Relaxed point defects in MnCu3Ta2K6Se4S8 (Fddd)

Each is one defect in a periodic cell, named by the atoms that it adds and removes. Nearby atoms may have rearranged, and its site needn't be the most stable one. Unless it was free, the lattice is the bulk crystal's, which may come from another functional.

One Cu vacancy (Cu11K24Mn4S32Se16Ta8, net moment 7 μB), relaxed in r2SCAN:
95
Lattice="0 13.2293 0 0 -19.8439 11.5404 16.8297 0 0" pbc="T T T"
K 3.6 -1.591 1.235
K 0.608 4.899 1.235
K 9.184 -1.544 1.275
K 11.853 4.851 1.275
K 14.701 -1.633 1.36
K 6.336 4.94 1.36
S 12.065 0.271 1.595
Se 0.784 0.352 1.57
S 6.368 0.367 1.569
S 14.669 2.94 1.569
Se 3.424 2.955 1.57
S 8.972 3.037 1.595
S 3.537 6.93 1.619
Se 9.199 6.962 1.579
S 14.801 6.972 1.585
S 0.67 9.606 1.619
S 6.236 9.565 1.585
Se 11.838 9.575 1.579
Cu 2.104 -4.961 2.885
Ta 4.881 -4.961 2.887
Cu 7.676 -4.962 2.887
Mn 10.519 -4.961 2.887
Cu 13.361 -4.96 2.887
Ta 16.157 -4.961 2.887
Mn 2.104 1.654 2.885
Cu 4.95 1.653 2.885
Ta 7.751 1.654 2.887
Ta 13.286 1.654 2.887
Cu 16.087 1.655 2.885
S 0.67 -6.3 4.153
S 6.235 -6.259 4.189
Se 11.839 -6.267 4.195
Se 9.199 -3.655 4.195
S 14.802 -3.663 4.189
S 3.537 -3.622 4.153
S 8.971 0.271 4.18
Se 3.423 0.351 4.2
S 14.671 0.368 4.203
S 6.366 2.939 4.203
Se 0.784 2.956 4.2
S 12.066 3.036 4.18
K 6.336 -1.633 4.414
K 14.701 4.94 4.414
K 0.611 -1.593 4.535
K 11.853 -1.543 4.499
K 3.596 4.9 4.535
K 9.184 4.85 4.499
K 7.78 -11.654 6.955
K 13.258 -11.497 6.955
K 16.166 -5.006 7.003
K 4.871 -4.916 7.003
K 2.104 -11.576 7.129
K 10.519 -4.961 7.1
Se 16.056 -9.579 7.348
S 2.187 -6.972 7.348
Se 13.414 -6.962 7.346
S 2.02 -2.95 7.348
Se 7.623 -2.96 7.346
Se 4.981 -0.343 7.348
S 4.881 -9.613 7.398
S 10.451 -9.601 7.392
S 7.753 -6.968 7.352
S 13.284 -2.953 7.352
S 10.586 -0.321 7.392
S 16.156 -0.309 7.398
Ta 0.667 -14.883 8.656
Cu 3.461 -14.882 8.657
Mn 6.303 -14.883 8.657
Cu 9.146 -14.884 8.658
Ta 11.943 -14.883 8.657
Cu 14.719 -14.883 8.655
Cu 0.747 -8.269 8.657
Ta 3.54 -8.268 8.656
Cu 6.318 -8.268 8.655
Ta 9.094 -8.268 8.657
Cu 11.891 -8.267 8.658
Mn 14.734 -8.268 8.657
S 10.587 -16.217 9.923
S 16.155 -16.229 9.912
S 4.882 -6.922 9.912
S 10.45 -6.935 9.923
Se 4.981 -16.192 9.967
S 2.018 -13.586 9.965
Se 7.624 -13.577 9.969
S 13.285 -13.584 9.961
S 2.189 -9.565 9.965
S 7.752 -9.568 9.961
Se 13.413 -9.574 9.969
Se 16.056 -6.959 9.967
K 10.519 -11.576 10.215
K 2.104 -4.961 10.183
K 4.872 -11.62 10.309
K 16.165 -11.531 10.309
K 13.259 -5.04 10.36
K 7.778 -4.882 10.36
